Relaxed surfaces of KBiB2O6 (R-3)

Miller indices refer to the conventional cell with roughly a = 5.0 Å, c = 18.4 Å. A slab's termination, or an adsorbate's site, needn't be the most stable one. Unless it was free, the lattice is the bulk crystal's, which may come from another functional.

A (0001) slab (12 B, 6 Bi, 6 K and 36 O atoms), relaxed in r2SCAN+rVV10:
60
Lattice="4.95 0 0 0 8.5736 0 0 0 33.9016" pbc="T T F"
K 4.927 8.552 7.916
O 4.164 1.734 9.539
O 1.363 2.738 9.518
O 1.662 6.04 9.525
O 1.953 8.411 9.47
B 4.948 2.871 9.603
O 4.34 4.092 9.584
O 3.842 7.003 9.555
B 2.475 7.133 9.595
Bi 2.464 1.461 10.753
Bi 0.011 5.684 10.757
O 3.566 0.124 11.947
B 2.489 4.289 11.935
O 0.57 7.331 11.947
B 4.935 8.571 11.895
O 0.775 1.123 11.956
O 3.056 3.036 11.999
O 1.123 4.413 11.999
O 3.282 5.408 11.991
K 2.465 7.149 13.846
K 0.009 2.854 13.861
O 1.683 0.307 15.733
O 3.843 1.304 15.733
O 1.9 2.675 15.736
O 4.158 4.594 15.733
O 1.367 5.591 15.733
O 4.374 6.964 15.73
B 2.476 1.428 15.794
B 4.949 5.716 15.791
Bi 0 0 16.951
Bi 2.475 4.287 16.951
B 0.001 2.857 18.111
B 2.474 7.145 18.108
O 0.576 1.61 18.172
O 3.583 2.983 18.169
O 0.792 3.979 18.169
O 3.05 5.899 18.166
O 1.107 7.27 18.169
O 3.267 8.266 18.169
K 4.941 5.72 20.041
K 2.485 1.425 20.056
O 1.668 3.166 21.91
O 3.827 4.16 21.902
O 1.894 5.537 21.902
O 4.175 7.451 21.945
B 0.015 0.002 22.007
O 4.38 1.242 21.954
B 2.461 4.284 21.967
O 1.384 8.45 21.954
Bi 4.939 2.889 23.145
Bi 2.486 7.113 23.149
B 2.474 1.441 24.306
O 1.108 1.571 24.346
O 0.61 4.482 24.317
B 0.002 5.702 24.299
O 2.997 0.163 24.432
O 3.288 2.534 24.376
O 3.587 5.836 24.384
O 0.786 6.84 24.362
K 0.023 0.022 25.986

A (01-12) slab (6 B, 3 Bi, 3 K and 18 O atoms), relaxed in r2SCAN+rVV10:
30
Lattice="4.95 0 0 0 6.7488 0 0 0 29.2118" pbc="T T F"
O 1.166 6.718 9.151
B 4.781 6.663 9.501
O 3.924 1.007 9.558
O 4.186 5.486 9.925
K 0.035 3.149 10.627
Bi 2.541 6.577 10.722
O 1.872 4.812 11.649
O 0.995 0.889 11.725
O 3.694 0.406 12.41
B 0.099 0.293 12.594
B 2.469 4.306 12.79
O 3.836 4.219 12.869
O 1.684 3.745 13.767
O 0.587 6.492 13.754
K 2.475 1.303 14.606
Bi 0 4.677 14.606
O 3.266 5.61 15.445
O 4.363 2.863 15.457
O 1.114 5.136 16.343
B 2.481 5.048 16.422
B 4.851 2.312 16.618
O 1.256 2.2 16.802
O 3.955 1.717 17.487
O 3.078 4.543 17.563
Bi 2.409 2.777 18.49
K 4.915 6.206 18.585
O 0.764 3.869 19.287
O 1.026 1.599 19.654
B 0.169 2.692 19.71
O 3.784 2.637 20.061

A (10-17) slab (20 B, 10 Bi, 10 K and 60 O atoms), relaxed in r2SCAN+rVV10:
100
Lattice="9.9 0 0 -2.475 11.7231 0 0 0 26.7384" pbc="T T F"
K -2.468 11.705 7.832
O 0.921 8.645 7.907
O 5.898 8.721 7.869
O -1.252 9.473 8.412
O 3.684 9.458 8.464
B 0.132 9.541 8.572
B 5.054 9.543 8.576
O -0.226 4.523 8.909
O 1.549 5.966 8.907
O 6.484 5.964 8.855
Bi 7.496 7.783 8.948
O 4.72 4.54 8.957
Bi 2.544 7.797 8.968
B 0.137 5.762 9.083
B 5.08 5.785 9.091
O 0.674 10.586 9.269
O 5.611 10.591 9.277
O 4.376 6.897 9.547
O -0.593 6.864 9.553
K 2.445 3.64 9.893
K 7.366 3.642 9.87
O 5.762 0.509 10.246
O 0.853 0.558 10.205
O 8.579 1.379 10.727
O 3.622 1.398 10.804
O 6.91 8.413 10.823
B 4.994 1.444 10.895
B 0.045 1.457 10.878
O 1.97 8.398 10.852
Bi 0.061 11.369 11.114
Bi 4.965 11.379 11.129
B 2.52 9.534 11.43
B 7.461 9.552 11.399
O 0.626 2.506 11.531
O 5.595 2.499 11.534
O -1.074 9.628 11.455
O 3.885 9.614 11.498
O 1.713 10.449 12.044
O 6.663 10.477 12.008
K -0.046 7.274 12.203
K 4.913 7.265 12.221
O 3.278 4.195 12.476
O 8.223 4.189 12.459
O 1.916 0.365 12.99
O 6.873 0.361 13.024
O 1.113 5.028 12.997
O 6.058 5.017 13.013
B 2.479 5.103 13.127
B 7.425 5.096 13.111
Bi -0.001 3.291 13.369
Bi 4.95 3.275 13.369
B 2.471 1.462 13.612
B 7.425 1.47 13.627
O 3.837 1.537 13.742
O 8.792 1.548 13.726
O 3.034 6.201 13.748
O 7.977 6.204 13.715
O 1.672 2.37 14.263
O 6.627 2.376 14.279
K 2.521 11.015 14.535
K 7.462 11.023 14.518
O 0.762 7.839 14.695
O 5.712 7.812 14.73
O -0.645 4.066 15.205
O 4.324 4.059 15.207
O -1.41 8.674 15.24
O 3.549 8.66 15.284
B 4.914 8.736 15.339
B -0.045 8.754 15.308
Bi 2.414 6.919 15.624
Bi 7.41 6.909 15.61
B -0.044 5.122 15.843
B 4.905 5.108 15.86
O 1.328 5.167 15.935
O 0.505 9.89 15.886
O 5.465 9.875 15.915
O 6.271 5.187 16.012
O 4.097 6.007 16.534
O -0.812 6.056 16.492
K 2.505 2.925 16.845
K 7.484 2.923 16.868
O -1.901 11.391 17.191
O 3.068 11.424 17.186
O 1.801 7.703 17.47
O 6.764 7.697 17.461
B -0.13 0.781 17.648
B 4.813 0.803 17.655
O 3.401 0.599 17.832
O 0.23 2.026 17.781
O 5.176 2.043 17.83
Bi -0.069 10.492 17.77
Bi 4.879 10.506 17.791
O 8.366 0.602 17.884
B 2.343 8.747 18.166
B 7.321 8.745 18.162
O -1.209 8.83 18.275
O 3.727 8.815 18.326
O 1.554 9.643 18.831
K 4.943 6.584 18.907
O 6.477 9.567 18.87

A (10-14) slab (8 B, 4 Bi, 4 K and 24 O atoms), relaxed in r2SCAN+rVV10:
40
Lattice="4.95 0 0 0 8.3695 0 0 0 27.2337" pbc="T T F"
O 4.696 0.675 8.239
O 0.94 4.984 8.219
O 1.527 2.069 8.512
K 2.375 7.898 8.609
B 0.119 1.844 8.672
Bi 2.525 3.816 9.041
O 3.681 5.564 8.97
B 0.107 5.601 9.12
O 4.368 2.831 9.37
O 0.672 6.381 10.095
O 1.946 3.911 11.017
O 3.255 7.786 11.411
B 2.473 4.868 11.873
K 4.887 2.489 12.022
O 3.838 4.935 11.968
Bi 4.946 6.714 12.048
O 1.107 0.112 12.163
B 2.476 0.136 12.287
O 1.661 5.59 12.698
O 3.056 1.009 13.176
O 4.369 6.947 14.058
O 0.814 2.367 14.535
B 4.949 7.82 14.947
O 1.368 7.844 15.07
Bi 2.479 1.242 15.186
K 2.538 5.467 15.211
O 3.587 3.022 15.265
B 0.002 3.089 15.36
O 4.17 0.171 15.822
O 0.529 4.046 16.217
O 1.803 1.575 17.139
O 3.057 5.125 17.864
B 2.368 2.356 18.114
Bi 4.9 4.14 18.193
O 3.744 2.393 18.263
K 0.099 0.058 18.625
B 2.356 6.112 18.561
O 0.948 5.888 18.722
O 1.535 2.972 19.014
O 2.729 7.281 18.994

A (0001) slab (16 B, 8 Bi, 8 K and 48 O atoms), relaxed in r2SCAN+rVV10 with the first 22 atoms held:
80
Lattice="4.95 0 0 0 8.5736 0 0 0 40.0155" pbc="T T F"
Bi 0 0 16.951
Bi 2.475 4.287 16.951
B 0 2.858 18.095
B 2.475 7.145 18.095
O 0.544 1.601 18.154
O 3.59 3.015 18.154
O 0.816 3.957 18.154
O 3.019 5.888 18.154
O 1.115 7.302 18.154
O 3.291 8.244 18.154
K 2.475 1.429 20.008
K 0 5.716 20.008
B 0 0 21.921
O 4.406 1.256 21.861
O 1.659 3.187 21.861
O 3.835 4.13 21.861
B 2.475 4.287 21.921
O 1.931 5.543 21.861
O 4.134 7.474 21.861
O 1.36 8.417 21.861
Bi 0 2.858 23.065
Bi 2.475 7.145 23.065
K 4.927 8.551 7.913
O 4.164 1.734 9.536
O 1.363 2.738 9.515
O 1.662 6.04 9.523
O 1.953 8.411 9.467
B 4.948 2.871 9.6
O 4.34 4.092 9.582
O 3.842 7.002 9.553
B 2.475 7.133 9.593
Bi 2.464 1.461 10.75
Bi 0.011 5.685 10.755
O 3.566 0.124 11.945
B 2.489 4.289 11.932
O 0.57 7.332 11.945
B 4.935 8.572 11.892
O 0.775 1.123 11.954
O 3.056 3.036 11.997
O 1.123 4.413 11.997
O 3.282 5.407 11.989
K 2.465 7.149 13.844
K 0.009 2.854 13.859
O 1.683 0.307 15.732
O 3.843 1.304 15.732
O 1.9 2.675 15.735
O 4.158 4.594 15.733
O 1.367 5.591 15.732
O 4.374 6.963 15.73
B 2.476 1.428 15.79
B 4.949 5.716 15.787
B 2.476 1.428 24.228
B 4.949 5.716 24.226
O 3.051 0.181 24.286
O 1.108 1.553 24.283
O 3.267 2.551 24.283
O 0.575 4.47 24.281
O 3.582 5.841 24.283
O 0.792 6.838 24.283
K 2.466 4.291 26.156
K 0.01 8.57 26.171
O 4.143 1.737 28.027
O 1.352 2.732 28.019
O 4.369 4.108 28.019
B 4.936 2.855 28.083
O 1.7 6.022 28.062
O 3.859 7.021 28.071
B 2.49 7.147 28.123
O 1.905 8.387 28.071
Bi 2.464 1.46 29.261
Bi 0.011 5.684 29.265
B 0 0.012 30.423
O 3.085 3.053 30.434
B 2.477 4.273 30.416
O 3.583 0.142 30.462
O 0.813 1.105 30.492
O 1.112 4.407 30.501
O 3.261 5.411 30.479
O 0.522 7.308 30.548
K 2.498 7.167 32.103
